Relaxed point defects in K2NiP2 (Cmcm)

Each is one defect in a periodic cell, named by the atoms that it adds and removes. Nearby atoms may have rearranged, and its site needn't be the most stable one. Unless it was free, the lattice is the bulk crystal's, which may come from another functional.

One K vacancy (K23Ni12P24, charge -1), relaxed in r2SCAN:
59
Lattice="0 0 11.1013 -9.6108 -6.8614 0 9.6108 -6.8614 0" pbc="T T T"
P -1.085 -12.402 1.385
P 1.082 -12.401 1.384
K -2.946 -9.67 1.383
K 2.941 -9.669 1.385
K -6.392 -8.087 1.384
K 6.387 -8.092 1.385
P -2.22 -5.559 1.385
P 2.218 -5.562 1.386
P -4.382 -5.433 1.385
P 4.38 -5.435 1.386
K 0.002 -2.95 1.385
Ni -3.361 -6.853 2.791
Ni 3.359 -6.855 2.792
Ni -0.001 -0.029 2.782
K 0.005 -6.031 3.802
K -0.001 -10.7 4.084
K -6.444 -5.637 4.144
K 6.438 -5.645 4.145
P -4.405 -8.23 4.195
P -2.247 -8.227 4.181
P 2.242 -8.23 4.183
P 4.4 -8.234 4.195
K -3.157 -3.954 4.159
K 3.155 -3.957 4.159
P -1.082 -1.374 4.189
P 1.082 -1.373 4.188
Ni -0.002 -13.694 5.555
Ni -3.296 -6.843 5.559
Ni 3.293 -6.845 5.559
P -1.082 -12.305 6.937
P 1.078 -12.305 6.935
K -3.216 -9.762 6.934
K 3.211 -9.758 6.936
K -6.452 -8.01 6.936
K 6.447 -8.014 6.936
K 0.001 -7.912 6.936
P -2.166 -5.497 6.934
P 2.165 -5.498 6.937
P -4.333 -5.431 6.937
P 4.331 -5.432 6.934
K 0.002 -3.009 6.936
Ni -0.001 -13.693 8.317
Ni -3.294 -6.843 8.312
Ni 3.295 -6.843 8.312
P -4.403 -8.23 9.676
P -2.245 -8.229 9.689
P 2.243 -8.226 9.689
P 4.401 -8.231 9.675
K -6.444 -5.639 9.727
K 6.439 -5.642 9.726
K -3.156 -3.953 9.712
K 3.155 -3.956 9.712
P -1.083 -1.373 9.683
P 1.082 -1.373 9.682
K 0.002 -10.702 9.787
K 0.005 -6.032 10.069
Ni -3.359 -6.852 11.08
Ni 3.36 -6.853 11.08
Ni -0.002 -0.029 11.089

One Ni vacancy (K24Ni11P24, charge -2), relaxed in r2SCAN:
59
Lattice="0 0 11.1013 -9.6108 -6.8614 0 9.6108 -6.8614 0" pbc="T T T"
K 0.001 -2.714 1.245
K -6.536 -7.857 1.346
K 6.526 -7.874 1.348
K -3.293 -9.777 1.377
K 3.287 -9.777 1.385
K -0.001 -8.258 1.398
P -4.25 -5.501 1.371
P -2.08 -5.491 1.398
P 2.079 -5.493 1.406
P 4.249 -5.503 1.372
P -1.107 -12.03 1.612
P 1.101 -12.028 1.608
Ni -0.005 -13.586 2.793
Ni -3.189 -6.865 2.775
Ni 3.193 -6.863 2.782
P -4.321 -8.251 4.13
P 4.317 -8.248 4.14
K -0.005 -5.725 4.096
K -3.181 -3.929 4.129
K 3.173 -3.926 4.133
P -1.091 -1.314 4.094
P 1.078 -1.32 4.09
P -2.153 -8.219 4.204
P 2.151 -8.21 4.214
K -6.46 -5.637 4.183
K 6.457 -5.616 4.185
K 0.003 -10.714 4.319
Ni -3.309 -6.866 5.541
Ni -0.001 0 5.547
Ni 3.307 -6.858 5.552
K -0.005 -3.01 6.773
K -6.459 -8.107 6.908
K 6.459 -8.086 6.91
P -2.152 -5.513 6.878
P 2.151 -5.505 6.888
P -1.079 -12.402 7.004
P 1.089 -12.408 7
K -3.175 -9.796 6.961
K 3.18 -9.794 6.965
K 0.003 -7.999 6.992
P -4.319 -5.476 6.952
P 4.319 -5.472 6.963
Ni -3.195 -6.861 8.31
Ni 3.187 -6.858 8.318
Ni 0.004 -0.138 8.299
P -1.102 -1.695 9.485
P 1.105 -1.694 9.48
P -4.25 -8.221 9.72
P -2.08 -8.23 9.687
P 2.078 -8.233 9.694
P 4.248 -8.223 9.722
K -6.529 -5.851 9.746
K 6.535 -5.866 9.749
K 0 -5.464 9.692
K -3.289 -3.948 9.705
K 3.29 -3.947 9.716
K -0.002 -11.008 9.847
Ni -3.134 -6.86 11.095
Ni 3.131 -6.864 11.099

One P vacancy (K24Ni12P23, charge -1, atomic moments summing to 1.5 μB), relaxed in r2SCAN:
59
Lattice="0 0 11.1013 -9.6108 -6.8614 0 9.6108 -6.8614 0" pbc="T T T"
Ni -3.23 -6.862 0.002
Ni 3.193 -6.866 0.004
Ni 9.528 -6.889 0.039
P -0.795 -12.18 1.389
K -3.145 -9.847 1.388
K 3.129 -9.801 1.386
K -6.514 -7.993 1.388
K -0.07 -8.036 1.386
K 6.512 -7.892 1.382
P -4.368 -5.526 1.389
P -2.197 -5.457 1.388
P 2.073 -5.512 1.385
P 4.242 -5.467 1.387
K -0.03 -2.909 1.388
Ni 9.534 -6.888 2.734
Ni -3.232 -6.865 2.773
Ni 3.189 -6.866 2.767
P 4.285 -8.23 4.146
K 6.491 -5.7 4.099
P 1.106 -1.375 4.137
K 0.001 -10.817 4.175
P -4.279 -8.269 4.156
P -2.116 -8.213 4.163
P 2.114 -8.247 4.155
K -6.407 -5.742 4.227
K -0.009 -5.652 4.177
K -3.2 -3.909 4.163
K 3.195 -3.93 4.153
P -1.092 -1.403 4.22
Ni -9.579 -6.852 5.547
Ni -3.225 -6.873 5.549
Ni 3.199 -6.869 5.543
P -1.058 -12.335 6.938
P 1.112 -12.334 6.94
K -3.203 -9.806 6.938
K 3.229 -9.774 6.936
K -6.464 -8.08 6.938
K 0 -8.069 6.938
K 6.472 -7.995 6.938
P -4.299 -5.496 6.936
P -2.133 -5.511 6.935
P 2.116 -5.503 6.938
P 4.28 -5.499 6.935
K 0.01 -2.915 6.938
Ni -9.583 -6.852 8.331
Ni -3.225 -6.872 8.325
Ni 3.203 -6.869 8.329
K -6.404 -5.737 9.647
K 0.004 -10.817 9.703
P -4.279 -8.266 9.721
P -2.117 -8.213 9.712
P 2.114 -8.243 9.719
P 4.284 -8.234 9.725
K -0.01 -5.649 9.698
K -3.2 -3.911 9.709
K 3.193 -3.928 9.719
P -1.095 -1.409 9.656
P 1.104 -1.37 9.738
K 6.489 -5.696 9.774

One P vacancy (K24Ni12P23, charge -2, atomic moments summing to 1 μB), loosely relaxed in r2SCAN:
59
Lattice="0 0 11.1013 -9.6108 -6.8614 0 9.6108 -6.8614 0" pbc="T T T"
Ni -3.23 -6.863 0.001
Ni 3.185 -6.864 0.001
Ni 9.527 -6.875 0.047
P -0.79 -12.165 1.39
K -3.145 -9.843 1.409
K 3.117 -9.804 1.4
K -6.501 -8.023 1.419
K -0.071 -8.037 1.433
K 6.49 -7.893 1.415
P -4.373 -5.521 1.383
P -2.194 -5.452 1.379
P 2.069 -5.499 1.377
P 4.24 -5.458 1.373
K -0.037 -2.908 1.399
Ni 9.527 -6.884 2.733
Ni -3.227 -6.87 2.768
Ni 3.187 -6.866 2.756
P 2.096 -8.245 4.142
P 4.302 -8.228 4.131
K 6.469 -5.676 4.134
P 1.113 -1.368 4.131
K -0.006 -10.798 4.187
P -4.297 -8.263 4.159
P -2.097 -8.209 4.164
K -6.388 -5.723 4.241
K -0.004 -5.643 4.212
K -3.211 -3.912 4.175
K 3.19 -3.934 4.17
P -1.101 -1.414 4.217
Ni -9.586 -6.853 5.545
Ni 3.201 -6.871 5.538
Ni -3.219 -6.874 5.554
P -1.059 -12.33 6.944
P 1.125 -12.347 6.94
K -3.196 -9.816 6.921
K 3.238 -9.774 6.92
K -6.441 -8.095 6.895
K 0.008 -8.064 6.892
K 6.459 -7.993 6.902
P -4.307 -5.497 6.948
P -2.118 -5.508 6.945
P 2.097 -5.51 6.939
P 4.296 -5.501 6.939
K 0.013 -2.922 6.931
Ni -3.217 -6.872 8.332
Ni 3.196 -6.863 8.336
Ni -9.587 -6.847 8.338
K -6.391 -5.753 9.63
K 0.005 -10.801 9.693
P -4.271 -8.279 9.725
P 2.109 -8.255 9.726
P -2.11 -8.22 9.717
P 4.279 -8.242 9.728
K -0.004 -5.657 9.663
K -3.208 -3.911 9.697
K 3.193 -3.933 9.69
P -1.087 -1.421 9.663
P 1.101 -1.366 9.746
K 6.48 -5.708 9.754

One interstitial K atom (K25Ni12P24, charge +1), loosely relaxed in r2SCAN:
61
Lattice="0 0 11.1013 -9.6108 -6.8614 0 9.6108 -6.8614 0" pbc="T T T"
Ni -9.57 -6.848 0.023
Ni -3.245 -6.843 0.025
K 3.182 -2.711 0.956
P -1.269 -12.483 1.35
K 3.207 -9.811 1.305
P -1.928 -5.624 1.345
P 0.835 -12.091 1.373
K -3.092 -9.794 1.42
K 0.064 -8.192 1.358
K 6.338 -8.19 1.356
P 2.112 -5.608 1.4
P 4.293 -5.601 1.397
P -4.029 -5.221 1.38
K -0.13 -2.935 1.42
K -6.388 -6.887 1.795
Ni -0.022 -13.658 2.759
Ni 3.206 -7.001 2.76
Ni -3.171 -6.793 2.761
P 2.125 -8.397 4.135
P 4.285 -8.399 4.133
P -2.199 -8.242 4.142
P -4.366 -8.143 4.099
K 0.04 -5.832 4.135
K 6.372 -5.834 4.135
P -1 -1.38 4.143
P 1.168 -1.285 4.098
K -0.137 -10.819 4.213
K -3.064 -3.96 4.218
K 3.21 -3.978 4.205
K -6.403 -5.301 4.456
Ni 3.208 -6.994 5.482
Ni -9.571 -6.867 5.55
Ni -3.238 -6.868 5.551
P 2.119 -5.602 6.832
P 4.296 -5.602 6.83
K -3.231 -9.811 6.916
K -0.02 -8.101 6.936
K 6.431 -8.105 6.937
K -6.405 -7.988 6.894
K 0.032 -2.956 6.917
P -1.1 -12.439 6.967
P 1.058 -12.337 6.968
K 3.207 -9.796 6.982
P -2.1 -5.581 6.968
P -4.257 -5.477 6.968
Ni 3.207 -6.932 8.258
Ni -3.247 -6.902 8.356
Ni 0.043 -0.042 8.352
K 3.216 -4.063 9.373
K -6.406 -5.653 9.627
K -0.071 -10.795 9.664
P 2.124 -8.268 9.673
P 4.287 -8.268 9.672
K 0.009 -5.763 9.703
K 6.406 -5.763 9.703
K -3.134 -3.937 9.663
P -2.193 -8.263 9.758
P -4.361 -8.242 9.773
P -1.013 -1.404 9.755
P 1.155 -1.386 9.766
Ni 3.205 -6.899 11.056

One interstitial Ni atom (K24Ni13P24, charge -2), relaxed in r2SCAN:
61
Lattice="0 0 11.1013 -9.6108 -6.8614 0 9.6108 -6.8614 0" pbc="T T T"
Ni 3.198 -6.872 0.053
P -1.061 -12.3 1.378
P 1.128 -12.304 1.378
K -3.367 -9.813 1.375
K 3.199 -9.71 1.373
K -0.206 -8.293 1.372
K 6.623 -8.32 1.383
K -6.4 -8.01 1.375
P 1.59 -5.861 1.385
P 4.833 -5.889 1.367
P -4.328 -5.432 1.383
P -2.139 -5.423 1.38
Ni 3.223 -4.626 1.375
K 0.178 -2.946 1.377
Ni 3.215 -6.87 2.699
Ni 0.018 -13.663 2.774
Ni -3.215 -6.796 2.773
K -0.034 -10.756 4.146
P 2.124 -8.241 4.132
P 4.291 -8.247 4.136
K 0.014 -5.719 4.11
K 6.398 -5.724 4.1
K -6.407 -5.56 4.091
P -2.162 -8.191 4.165
P -4.321 -8.118 4.198
K -3.167 -3.897 4.153
P -1.035 -1.337 4.167
P 1.124 -1.258 4.201
K 3.208 -3.884 4.267
Ni 3.204 -6.865 5.52
Ni -0.026 -13.635 5.555
Ni -3.18 -6.771 5.555
P -1.12 -12.253 6.93
P 1.052 -12.247 6.926
K -3.263 -9.736 6.929
K 3.199 -9.724 6.923
K 0.003 -7.986 6.933
K 6.401 -7.998 6.918
K -6.406 -7.845 6.928
P 2.123 -5.504 6.924
P 4.29 -5.509 6.923
P -4.256 -5.383 6.934
P -2.085 -5.389 6.929
K 0.063 -2.879 6.927
Ni -0.025 -13.634 8.305
Ni 3.203 -6.865 8.327
Ni -3.178 -6.77 8.307
K 3.211 -3.883 9.59
K -0.04 -10.759 9.71
P -2.165 -8.19 9.697
P 2.108 -8.238 9.715
P 4.275 -8.246 9.716
P -4.324 -8.113 9.665
K 6.396 -5.736 9.75
K -3.175 -3.893 9.708
P -1.033 -1.339 9.693
P 1.126 -1.26 9.655
K 0.01 -5.712 9.756
K -6.409 -5.556 9.767
Ni 0.02 -13.666 11.086
Ni -3.217 -6.793 11.091

One interstitial Ni atom (K24Ni13P24, charge -4), relaxed in r2SCAN:
61
Lattice="0 0 11.1013 -9.6108 -6.8614 0 9.6108 -6.8614 0" pbc="T T T"
Ni 2.831 -6.877 0.008
Ni 5.286 -6.798 0.042
P -1.135 -12.434 1.339
K 3.231 -9.717 1.305
K -0.058 -8.084 1.318
K -6.373 -8.045 1.334
K 0.129 -2.949 1.341
P 1.176 -12.355 1.406
K -3.252 -9.904 1.358
P 4.255 -5.607 1.437
P -4.33 -5.471 1.354
P -2.072 -5.43 1.363
P 1.902 -5.542 1.502
K 6.773 -8.56 1.551
Ni -3.195 -6.806 2.744
Ni -9.595 -6.864 2.764
Ni 3.107 -6.902 2.829
K 6.384 -5.865 3.987
K -0.021 -10.812 4.1
P -4.291 -8.205 4.128
P -2.115 -8.211 4.125
K 0.002 -5.728 4.134
K -6.402 -5.648 4.101
K 3.22 -3.943 4.108
P 2.095 -8.326 4.233
P 4.271 -8.294 4.194
K -3.189 -3.955 4.223
P -0.997 -1.417 4.197
P 1.176 -1.352 4.155
Ni -9.527 -6.859 5.545
Ni -3.206 -6.856 5.546
Ni 3.191 -6.875 5.553
P -1.02 -12.32 6.893
P 1.152 -12.345 6.934
K -3.21 -9.764 6.865
P 2.08 -5.437 6.877
P 4.257 -5.438 6.9
K 3.224 -9.771 7.026
K -6.399 -8.057 6.989
K 0.004 -8.013 6.975
P -4.301 -5.517 6.973
P -2.123 -5.502 6.967
K -0.012 -2.918 6.979
K 6.384 -7.878 7.106
Ni -9.586 -6.855 8.321
Ni -3.193 -6.914 8.346
Ni 3.13 -6.836 8.292
K 6.771 -5.163 9.512
P 1.9 -8.187 9.609
P -4.332 -8.255 9.737
P -2.071 -8.289 9.722
P 4.318 -8.047 9.728
K -3.249 -3.83 9.737
P 1.174 -1.371 9.68
P -1.107 -1.304 9.742
K 0.127 -10.766 9.757
K -6.386 -5.68 9.773
K -0.059 -5.64 9.767
K 3.243 -4.025 9.788
Ni -9.531 -6.858 11.094
Ni -3.175 -6.865 11.097

One interstitial Ni atom (K24Ni13P24, charge -1, atomic moments summing to 0.6 μB), relaxed in r2SCAN:
61
Lattice="0 0 11.1013 -9.6108 -6.8614 0 9.6108 -6.8614 0" pbc="T T T"
Ni 3.201 -6.872 0.045
P -1.055 -12.287 1.378
P 1.114 -12.301 1.378
K -3.363 -9.803 1.377
K 3.2 -9.729 1.375
K -0.215 -8.275 1.375
K 6.629 -8.299 1.38
K -6.401 -7.947 1.375
P 1.659 -5.881 1.383
P 4.761 -5.899 1.373
P -4.313 -5.43 1.381
P -2.144 -5.415 1.379
Ni 3.219 -4.533 1.377
K 0.172 -2.94 1.379
Ni 3.21 -6.872 2.709
Ni 0.011 -13.668 2.77
Ni -3.21 -6.801 2.769
P 2.126 -8.243 4.135
P 4.286 -8.245 4.135
K 0.004 -5.711 4.126
K 6.409 -5.713 4.125
K -6.409 -5.563 4.114
K -0.033 -10.756 4.155
P -2.156 -8.194 4.161
P -4.316 -8.126 4.187
K -3.168 -3.896 4.157
P -1.042 -1.34 4.163
P 1.117 -1.268 4.187
K 3.207 -3.857 4.318
Ni 3.206 -6.873 5.522
Ni -0.02 -13.647 5.552
Ni -3.183 -6.78 5.551
P -1.119 -12.273 6.93
P 1.05 -12.256 6.927
K -3.252 -9.743 6.928
K 3.199 -9.745 6.924
K -0.012 -8.005 6.931
K 6.418 -8.017 6.924
K -6.406 -7.844 6.927
P 2.122 -5.516 6.925
P 4.291 -5.52 6.924
P -4.254 -5.39 6.931
P -2.085 -5.406 6.929
K 0.054 -2.886 6.928
Ni -0.021 -13.646 8.308
Ni 3.203 -6.872 8.329
Ni -3.182 -6.78 8.308
K 3.21 -3.858 9.534
K -0.037 -10.758 9.701
P -2.157 -8.193 9.697
P 2.117 -8.239 9.718
P 4.276 -8.246 9.717
P -4.317 -8.123 9.675
K 0.002 -5.701 9.736
K 6.409 -5.724 9.732
K -6.409 -5.562 9.744
K -3.173 -3.893 9.699
P -1.04 -1.342 9.697
P 1.119 -1.269 9.668
Ni 0.012 -13.67 11.089
Ni -3.211 -6.799 11.091

One interstitial P atom (K24Ni12P25, charge +1), loosely relaxed in r2SCAN:
61
Lattice="0 0 11.1013 -9.6108 -6.8614 0 9.6108 -6.8614 0" pbc="T T T"
Ni -3.171 -6.893 0.005
Ni 3.22 -6.87 0.008
Ni 0.021 -13.654 0.051
P 0.091 -11.769 1.386
K -2.857 -9.914 1.385
K 2.95 -9.939 1.387
K -5.916 -8.661 1.385
K 6.024 -8.534 1.387
K 0.039 -7.95 1.385
P -7.892 -6.304 1.391
P 7.961 -6.17 1.382
P -4.247 -5.503 1.386
P -2.083 -5.491 1.384
P 2.129 -5.469 1.387
P 4.293 -5.472 1.387
K 0.006 -2.9 1.385
Ni 0.014 -13.655 2.721
Ni -3.171 -6.891 2.768
Ni 3.22 -6.873 2.763
P 2.095 -8.218 4.146
K 0.016 -5.681 4.124
P 1.066 -1.351 4.148
P -4.205 -8.298 4.167
P 4.252 -8.279 4.161
P -2.047 -8.23 4.156
K -6.267 -5.779 4.167
K 6.303 -5.732 4.171
K -3.178 -3.97 4.179
K 3.203 -3.969 4.193
P -1.071 -1.329 4.15
K 0.028 -10.716 4.388
Ni 3.192 -6.878 5.549
Ni 0.015 -0.015 5.543
Ni -3.152 -6.887 5.551
P -1.059 -12.38 6.936
P 1.108 -12.396 6.937
K -3.17 -9.816 6.935
K 3.218 -9.816 6.937
K -6.343 -8.066 6.936
K 6.379 -8.052 6.937
K 0.019 -7.93 6.935
P -4.273 -5.54 6.937
P -2.112 -5.476 6.936
P 2.143 -5.472 6.936
P 4.305 -5.528 6.935
K 0.006 -2.948 6.937
Ni -3.152 -6.886 8.323
Ni 3.19 -6.877 8.323
Ni 0.011 -0.014 8.33
K 0.03 -10.716 9.487
P -4.202 -8.301 9.707
P 4.255 -8.274 9.71
P -2.044 -8.228 9.715
P 2.098 -8.219 9.728
K -6.267 -5.783 9.71
K 0.018 -5.682 9.748
K 6.302 -5.725 9.696
K -3.179 -3.969 9.694
K 3.202 -3.969 9.681
P 1.066 -1.353 9.722
P -1.072 -1.325 9.729

One interstitial P atom (K24Ni12P25, charge -1), loosely relaxed in r2SCAN:
61
Lattice="0 0 11.1013 -9.6108 -6.8614 0 9.6108 -6.8614 0" pbc="T T T"
P -1.123 -12.292 1.379
P 1.045 -12.264 1.374
K -3.415 -9.796 1.38
K 3.204 -9.781 1.377
K -0.096 -8.165 1.376
K 6.506 -8.164 1.38
K -6.402 -7.733 1.376
P 1.933 -5.791 1.386
P 4.479 -5.789 1.375
P -4.242 -5.401 1.383
P -2.075 -5.433 1.382
P 3.202 -3.93 1.372
K 0.21 -2.939 1.375
Ni -0.019 -13.663 2.762
Ni 3.212 -6.948 2.765
Ni -3.178 -6.804 2.766
P -2.133 -8.213 4.146
K 0.059 -5.754 4.116
K 6.353 -5.754 4.116
K -6.403 -5.535 4.144
P -1.062 -1.353 4.141
K -0.072 -10.785 4.154
P 2.125 -8.348 4.182
P 4.292 -8.35 4.184
P -4.292 -8.115 4.192
K -3.122 -3.926 4.158
P 1.097 -1.248 4.188
K 3.209 -3.845 4.405
Ni -0.076 -13.659 5.549
Ni 3.206 -6.93 5.533
Ni -3.126 -6.798 5.552
P -1.157 -12.276 6.929
P 1.015 -12.289 6.928
K 3.204 -9.824 6.928
K -3.254 -9.744 6.93
K -0.003 -8.073 6.93
K 6.412 -8.078 6.924
K -6.405 -7.825 6.925
P 2.119 -5.575 6.929
P 4.292 -5.574 6.928
P -4.216 -5.426 6.933
P -2.044 -5.416 6.93
K 0.052 -2.884 6.925
Ni -0.078 -13.659 8.308
Ni 3.205 -6.928 8.327
Ni -3.124 -6.796 8.312
K 3.205 -3.845 9.447
K -0.078 -10.786 9.701
P 2.118 -8.345 9.677
P 4.284 -8.349 9.677
P -2.138 -8.213 9.717
P -4.297 -8.107 9.672
K 0.06 -5.75 9.747
K 6.349 -5.752 9.745
K -6.408 -5.536 9.713
K -3.127 -3.925 9.705
P -1.067 -1.353 9.714
P 1.092 -1.251 9.667
Ni -0.024 -13.665 11.095
Ni 3.2 -6.949 11.098
Ni -3.178 -6.802 11.099

K in place of one Ni atom (K25Ni11P24, charge -1), loosely relaxed in r2SCAN:
60
Lattice="0 0 11.1013 -9.6108 -6.8614 0 9.6108 -6.8614 0" pbc="T T T"
Ni -3.175 -6.871 0.005
Ni 3.178 -6.872 0.009
K -0.004 -0.083 0.073
K 0.001 -3.04 1.323
K -3.367 -9.727 1.375
K 3.369 -9.724 1.38
K -6.38 -7.878 1.448
K 6.378 -7.891 1.445
P -2.074 -5.571 1.425
P 2.081 -5.57 1.431
P -4.241 -5.491 1.407
P 4.247 -5.493 1.408
K 0 -8.316 1.459
P -1.102 -11.722 1.8
P 1.104 -11.721 1.798
Ni -3.219 -6.891 2.805
Ni 3.227 -6.888 2.812
Ni -0.002 -13.366 2.898
P -1.087 -1.222 4.019
P 1.083 -1.227 4.016
K -0.001 -5.889 4.11
K -3.143 -3.946 4.135
K 3.145 -3.943 4.137
P -4.354 -8.28 4.158
P 4.358 -8.278 4.165
P -2.192 -8.237 4.244
K -6.413 -5.55 4.231
K 6.414 -5.541 4.227
P 2.196 -8.232 4.25
K 0.005 -10.625 4.555
Ni -9.609 -6.861 5.557
Ni -3.36 -6.878 5.553
Ni 3.364 -6.872 5.559
K -0.002 -3.109 6.541
K -6.414 -8.16 6.871
K 6.421 -8.155 6.871
P -2.174 -5.533 6.862
P 2.176 -5.528 6.867
K -3.164 -9.796 6.98
K 3.168 -9.796 6.984
K 0 -7.919 7.026
P -4.335 -5.461 6.95
P 4.338 -5.458 6.956
P -1.079 -12.486 7.09
P 1.089 -12.491 7.089
Ni 0.003 -0.327 8.241
Ni -3.216 -6.86 8.305
Ni 3.216 -6.857 8.311
P -1.104 -2.004 9.282
P 1.106 -2.006 9.276
K 0 -5.45 9.635
P -4.26 -8.237 9.709
P -2.093 -8.195 9.691
P 2.091 -8.192 9.696
P 4.259 -8.239 9.71
K -6.397 -5.835 9.676
K 6.402 -5.849 9.673
K -3.352 -4.014 9.731
K 3.355 -4.013 9.736
K 0.001 -10.756 9.808

K in place of one P atom (K25Ni12P23, charge +2), relaxed in r2SCAN:
60
Lattice="0 0 11.1013 -9.6108 -6.8614 0 9.6108 -6.8614 0" pbc="T T T"
Ni 3.186 -6.791 0.002
Ni 9.198 -6.891 0.091
P -1.166 -12.252 1.376
K -3.07 -9.752 1.385
K 3.342 -9.573 1.386
K -6.106 -8.827 1.385
K -0.041 -7.926 1.387
K 6.29 -7.938 1.381
K -7.51 -5.979 1.398
P -4.462 -5.571 1.389
P -2.295 -5.495 1.387
P 2.058 -5.449 1.389
P 4.221 -5.371 1.387
K -0.139 -2.997 1.383
Ni 9.185 -6.891 2.669
Ni -3.319 -6.892 2.787
Ni 3.188 -6.791 2.774
P 1.048 -1.272 3.943
P -2.135 -8.22 4.147
P 2.122 -8.235 4.116
K -0.065 -10.772 4.214
P -4.289 -8.321 4.205
P 4.286 -8.159 4.165
K -0.044 -5.737 4.167
K 6.289 -5.554 4.165
K -3.203 -3.914 4.158
K 3.082 -3.939 4.224
P -1.081 -1.331 4.273
K -6.218 -5.717 4.452
Ni -9.471 -6.84 5.502
Ni 3.143 -6.843 5.548
Ni -3.196 -6.89 5.557
P -1.019 -12.444 6.939
P 1.139 -12.317 6.94
K -3.153 -9.832 6.938
K 3.224 -9.718 6.936
K -6.362 -8.165 6.944
K 0.02 -8.032 6.938
K 6.344 -7.971 6.941
P -4.247 -5.487 6.938
P -2.094 -5.523 6.936
P 2.059 -5.471 6.939
P 4.221 -5.476 6.939
K -0.025 -2.92 6.931
Ni -3.194 -6.886 8.319
Ni 3.141 -6.844 8.329
Ni -9.475 -6.841 8.376
K -6.215 -5.711 9.432
P -1.064 -1.353 9.603
K -0.058 -10.767 9.663
P -4.286 -8.319 9.672
P -2.132 -8.217 9.726
P 4.286 -8.159 9.71
K -0.042 -5.73 9.707
K 6.297 -5.56 9.701
K -3.205 -3.915 9.717
K 3.087 -3.942 9.653
P 2.121 -8.233 9.761
P 1.066 -1.266 9.926
Ni -3.319 -6.892 11.09

K in place of one P atom (K25Ni12P23, charge -2), relaxed in r2SCAN:
60
Lattice="0 0 11.1013 -9.6108 -6.8614 0 9.6108 -6.8614 0" pbc="T T T"
P -0.98 -12.246 1.378
K -3.013 -9.848 1.379
K 3.358 -9.552 1.367
K -6.149 -8.715 1.364
K -0.029 -7.961 1.371
K 6.44 -7.825 1.366
K -7.531 -5.877 1.413
P -4.423 -5.561 1.377
P -2.247 -5.455 1.381
P 2.037 -5.437 1.37
P 4.224 -5.328 1.373
K -0.097 -2.857 1.377
Ni -3.261 -6.886 2.77
Ni 9.282 -6.938 2.811
Ni 3.195 -6.773 2.757
P 2.082 -8.194 4.102
P 4.277 -8.18 4.132
K 6.44 -5.66 4.113
K -0.045 -5.592 4.144
K -3.231 -3.872 4.139
P 1.131 -1.254 4.052
K -0.041 -10.806 4.185
P -4.262 -8.315 4.165
P -2.091 -8.196 4.154
K 3.129 -3.898 4.204
P -1.146 -1.466 4.286
K -6.28 -5.758 4.437
Ni -9.58 -6.852 5.545
Ni -3.21 -6.885 5.545
Ni 3.173 -6.841 5.526
P -1.068 -12.33 6.938
P 1.106 -12.321 6.938
K -3.184 -9.814 6.93
K 3.226 -9.717 6.921
K -6.513 -8.152 6.939
K 0.024 -8.041 6.929
K 6.464 -7.976 6.923
P -4.267 -5.492 6.931
P -2.104 -5.523 6.919
P 2.091 -5.478 6.925
P 4.265 -5.477 6.917
K 0.012 -2.911 6.934
Ni -9.585 -6.856 8.325
Ni -3.198 -6.88 8.316
Ni 3.188 -6.84 8.315
K -6.28 -5.755 9.438
K 3.141 -3.907 9.638
P -1.155 -1.476 9.583
K -0.02 -10.799 9.677
P -4.255 -8.31 9.7
P -2.08 -8.197 9.704
P 2.084 -8.182 9.737
P 4.287 -8.181 9.706
K -0.036 -5.57 9.701
K 6.452 -5.638 9.747
K -3.227 -3.878 9.711
P 1.132 -1.27 9.802
Ni 9.309 -6.922 11.029
Ni -3.245 -6.884 11.091
Ni 3.203 -6.773 11.086

K in place of one P atom (K25Ni12P23, charge +1, atomic moments summing to 0.6 μB), relaxed in r2SCAN:
60
Lattice="0 0 11.1013 -9.6108 -6.8614 0 9.6108 -6.8614 0" pbc="T T T"
Ni 3.179 -6.792 0.002
Ni 9.217 -6.938 0.11
P -1.172 -12.247 1.383
K -3.078 -9.773 1.386
K 3.348 -9.568 1.386
K -6.155 -8.783 1.385
K -0.054 -7.955 1.387
K 6.325 -7.898 1.384
K -7.557 -5.881 1.397
P -4.463 -5.574 1.388
P -2.294 -5.487 1.386
P 2.031 -5.461 1.388
P 4.194 -5.357 1.387
K -0.13 -2.977 1.385
Ni 9.21 -6.939 2.66
Ni -3.313 -6.89 2.785
Ni 3.179 -6.793 2.772
P 1.059 -1.308 3.963
P 2.108 -8.235 4.115
K 6.334 -5.597 4.133
K -0.072 -10.801 4.191
P -4.281 -8.319 4.201
P -2.127 -8.212 4.151
P 4.275 -8.166 4.159
K -0.04 -5.702 4.169
K -3.193 -3.895 4.16
K 3.099 -3.936 4.225
P -1.106 -1.324 4.304
K -6.239 -5.743 4.44
Ni -9.449 -6.832 5.51
Ni 3.14 -6.847 5.545
Ni -3.2 -6.885 5.557
P -1.007 -12.427 6.939
P 1.156 -12.294 6.938
K -3.158 -9.842 6.937
K 3.231 -9.719 6.935
K -6.409 -8.158 6.94
K 0.015 -8.052 6.937
K 6.381 -7.964 6.94
P -4.252 -5.483 6.937
P -2.097 -5.522 6.936
P 2.061 -5.478 6.94
P 4.224 -5.485 6.937
K -0.012 -2.898 6.931
Ni -3.199 -6.884 8.318
Ni 3.141 -6.848 8.33
Ni -9.452 -6.832 8.367
K -6.237 -5.738 9.44
P -1.092 -1.337 9.573
K -0.067 -10.8 9.685
P -4.28 -8.32 9.675
P -2.126 -8.209 9.722
P 4.276 -8.166 9.715
K -0.04 -5.699 9.704
K 6.338 -5.598 9.74
K -3.194 -3.897 9.714
K 3.102 -3.936 9.65
P 2.109 -8.233 9.76
P 1.072 -1.299 9.912
Ni -3.313 -6.889 11.089
